Relaxed surfaces of CoTiO3 (R-3)

Miller indices refer to the conventional cell with roughly a = 5.1 Å, c = 13.9 Å. A slab's termination, or an adsorbate's site, needn't be the most stable one. Unless it was free, the lattice is the bulk crystal's, which may come from another functional.

A (0001) slab with NH3 added as an adsorbate (Co12H3NO36Ti12), relaxed in r2SCAN+U with the first 18 atoms held:
64
Lattice="0 8.7994 0 -7.6205 4.3997 0 0 0 23.3118" pbc="T T F"
Co -2.546 4.397 6.645
Co -5.086 8.797 6.643
Co -0.006 8.796 6.646
O -1.656 2.765 6.987
O -4.402 4.447 6.993
O -6.659 5.981 6.993
O -1.578 5.981 6.992
O -4.197 7.165 6.986
O -6.942 8.846 6.993
O -1.862 8.846 6.993
O -4.118 10.381 6.992
O -6.736 11.564 6.986
Ti -0.006 2.932 7.827
Ti -2.547 7.332 7.827
Ti -5.087 11.731 7.827
Ti -5.087 5.867 8.295
Ti -0.008 5.867 8.294
Ti -2.547 10.267 8.295
O -0.866 1.615 9.179
O -3.509 2.853 9.173
O -5.8 4.336 9.171
O -0.721 4.337 9.174
O -3.405 6.014 9.178
O -6.048 7.253 9.176
O -0.968 7.254 9.175
O -3.261 8.735 9.173
O -5.946 10.415 9.176
Co -2.549 4.401 10.105
Co -5.084 8.806 10.104
Co -0.002 8.799 10.105
Co -0.006 2.936 10.719
Co -2.546 7.335 10.7
Co -5.087 11.735 10.708
O -1.844 3.002 11.632
O -4.126 4.479 11.648
O -6.76 5.713 11.627
O -1.689 5.729 11.637
O -4.364 7.401 11.642
O -6.657 8.895 11.628
O -1.587 8.878 11.64
O -4.228 10.127 11.644
O -6.905 11.802 11.65
Ti -2.535 1.471 12.522
Ti -5.089 5.879 12.522
Ti -0.009 5.862 12.522
Ti -0.003 0.016 12.983
Ti -2.538 4.399 12.983
Ti -5.095 8.803 12.982
O -0.972 1.367 13.799
O -3.218 2.891 13.841
O -5.982 4.586 13.849
O -0.887 4.568 13.805
O -3.514 5.747 13.832
O -5.778 7.288 13.798
O -0.682 7.296 13.83
O -3.444 8.979 13.838
O -6.06 10.146 13.842
Co -5.087 2.942 14.091
Co -2.547 7.341 14.091
Co -0.004 2.942 14.342
N -0.02 2.897 16.427
H -0.543 2.091 16.749
H -0.452 3.731 16.805
H -6.698 7.231 16.793
